Relaxed surfaces of CaAlGeN3 (P21)

Miller indices refer to the conventional cell with roughly a = 5.8 Å, b = 5.1 Å, c = 5.8 Å, beta = 120.3°. A slab's termination, or an adsorbate's site, needn't be the most stable one. Unless it was free, the lattice is the bulk crystal's, which may come from another functional.

A (101) slab (8 Al, 8 Ca, 8 Ge and 24 N atoms), relaxed in r2SCAN+rVV10:
48
Lattice="5.1473 0 0 0 10.0579 0 0 0 25.0805" pbc="T T F"
N 3.351 7.072 7.541
N 3.325 3.013 7.555
Ca 1.411 0.141 7.699
Al 1.68 3.358 8.023
Ge 1.695 6.756 8.054
N 3.73 0.026 8.212
N 1.222 5.088 8.435
Ca 4.029 4.986 8.469
Al 4.022 1.778 8.69
Ge 4.016 8.383 8.682
N 0.754 8.122 8.794
N 0.726 2.083 8.92
N 3.309 7.98 10.362
N 3.302 2.067 10.47
Ge 1.468 1.728 10.604
Al 1.496 8.377 10.578
Ca 1.342 5.035 10.883
N 3.819 5.016 11.066
N 1.221 0.027 11.214
Ca 3.902 10.033 11.439
Al 4.058 6.799 11.567
Ge 4.032 3.282 11.653
N 0.739 7.144 11.741
N 0.725 2.935 11.815
N 3.312 2.983 13.34
N 3.299 7.192 13.265
Ge 1.459 6.845 13.427
Al 1.484 3.328 13.514
Ca 1.328 0.094 13.641
N 3.795 0.042 13.867
N 1.245 5.111 14.014
Ca 3.915 5.092 14.198
Al 4.07 1.75 14.502
Ge 4.041 8.399 14.477
N 0.729 8.06 14.611
N 0.735 2.147 14.719
N 3.3 8.044 16.161
N 3.327 2.005 16.287
Ge 1.442 1.744 16.399
Al 1.449 8.349 16.39
N 3.796 5.039 16.646
Ca 1.455 5.141 16.612
N 1.156 0.043 16.868
Ge 4.268 3.371 17.027
Al 4.253 6.769 17.058
Ca 3.985 9.986 17.382
N 0.778 3.055 17.54
N 0.751 7.114 17.526

A (101) slab (12 Al, 12 Ca, 12 Ge and 36 N atoms), relaxed in r2SCAN+rVV10 with the first 24 atoms held:
72
Lattice="5.1473 0 0 0 10.0579 0 0 0 30.858" pbc="T T F"
N 3.343 2.991 13.288
N 3.334 7.139 13.307
Al 1.511 3.331 13.476
Ge 1.49 6.805 13.457
Ca 1.34 0.06 13.604
N 3.827 0.024 13.897
N 1.253 5.085 14.072
Ca 3.913 5.049 14.365
Al 4.084 1.779 14.493
Ge 4.064 8.363 14.512
N 0.77 2.118 14.682
N 0.761 8.029 14.663
N 3.334 2.121 16.196
N 3.343 8.032 16.176
Ge 1.49 1.787 16.346
Al 1.511 8.371 16.365
Ca 1.34 5.101 16.493
N 3.827 5.065 16.786
N 1.253 0.068 16.961
Ca 3.913 0.032 17.254
Ge 4.064 3.345 17.401
Al 4.084 6.819 17.382
N 0.761 3.011 17.551
N 0.77 7.159 17.57
N 3.348 2.989 7.517
N 3.382 7.073 7.57
Ca 1.438 0.119 7.713
Al 1.705 3.342 7.985
Ge 1.72 6.751 8.05
N 3.762 0.012 8.219
Ca 4.055 4.965 8.426
N 1.247 5.075 8.385
Al 4.047 1.771 8.67
Ge 4.044 8.378 8.72
N 0.783 8.099 8.827
N 0.751 2.079 8.897
N 3.329 2.082 10.441
N 3.345 8.003 10.409
Ge 1.496 1.745 10.584
Al 1.528 8.378 10.606
Ca 1.367 5.058 10.824
N 3.844 5.035 10.993
N 1.244 0.043 11.206
Ca 3.925 0.012 11.45
Ge 4.057 3.315 11.616
Al 4.085 6.788 11.596
N 0.754 2.969 11.779
N 0.773 7.142 11.782
N 3.346 3.008 19.076
N 3.328 7.181 19.079
Ge 1.483 6.834 19.242
Al 1.511 3.362 19.262
Ca 1.351 0.08 19.408
N 3.818 0.049 19.652
N 1.27 5.115 19.865
Ca 3.94 5.092 20.034
Al 4.101 1.771 20.252
Ge 4.07 8.405 20.275
N 0.772 2.147 20.449
N 0.755 8.068 20.417
N 3.356 2.051 22.031
N 3.325 8.071 21.961
Ge 1.471 1.772 22.138
Al 1.474 8.379 22.188
Ca 1.481 5.185 22.432
N 3.821 5.075 22.473
N 1.189 0.08 22.639
Ge 4.293 3.399 22.808
Al 4.279 6.807 22.873
Ca 4.012 10.031 23.145
N 0.808 3.077 23.288
N 0.775 7.161 23.341
